Crystal record: Fr2S3 (Cmc21)

This crystal was built from Fr2Se3 (Cmc21; itself a constructed crystal) by replacing Se by S.

How was it computed?
Our DFT code relaxed the cell in r2SCAN, with our DFT code's soft PAW datasets, plane waves to 500 eV, Gaussian smearing of 0.02 eV. That geometry also served for the hybrid HSE06 (VASP). A copy was also relaxed with PBEsol (our DFT code).

Computing times, on virtual CPUs of a shared AMD EPYC server
Method | k-points | One run
r2SCAN (our DFT code) | 4×4×3 | 71 s on 1 CPU
PBEsol (our DFT code) | 4×4×3 | 54 s on 1 CPU
r2SCAN+D3(BJ)-ATM+SOC (our DFT code) | 4×4×3 | 77 s on 2 CPUs
rMS-RPBEl (VASP) | 4×4×3 | not given
HSE06 (VASP) | 2×2×2 | not given
DD-r2SCANH (VASP) | 2×2×2 | not given
One run is the wall time to compute the 10-atom cell from scratch, at fixed geometry with those k-points, plus any analysis of its bands, orbitals and charges, which differs between methods. One run of DD-r2SCANH (VASP) leaves out the run for its permittivity.

The formation energy's elemental references include the S8 molecule.

Where are the atoms?
data_Fr2S3
_symmetry_space_group_name_H-M 'Cmc21'
_symmetry_Int_Tables_number 36
_cell_length_a 7.817
_cell_length_b 11.426
_cell_length_c 8.311
_cell_angle_alpha 90
_cell_angle_beta 90
_cell_angle_gamma 90
loop_
_atom_site_label
_atom_site_fract_x
_atom_site_fract_y
_atom_site_fract_z
S1 0 0.2979 0.2997
S2 0.2163 0.337 0.1622
Fr1 0 0.0738 0.0025
Fr2 0 0.6045 0.2739

What does the calculation predict?
Property | r2SCAN | HSE06 | PBEsol
Band gap (eV) | 1.62 | 2.42 | 1.26
Formation energy (eV/atom) | −0.955 | n/a | −0.810
Volume per atom (Å³) | 37.12 | n/a | 34.76
Mean static permittivity | 7.5 | n/a | 8.2
Bulk modulus (GPa) | n/a | n/a | 12
Harmonic-mean electron mass (m_e) | 0.666 | n/a | 0.632

In r2SCAN the gap is indirect; the valence edge is mainly S p. rMS-RPBEl in the program VASP disagrees on the volume per atom, giving 42.96 Å³. The hybrid DD-r2SCANH in the program VASP disagrees on the band gap, giving 3.46 eV.

What is known of its stability?
At 0 K, r2SCAN finds no imaginary vibration at the zone centre.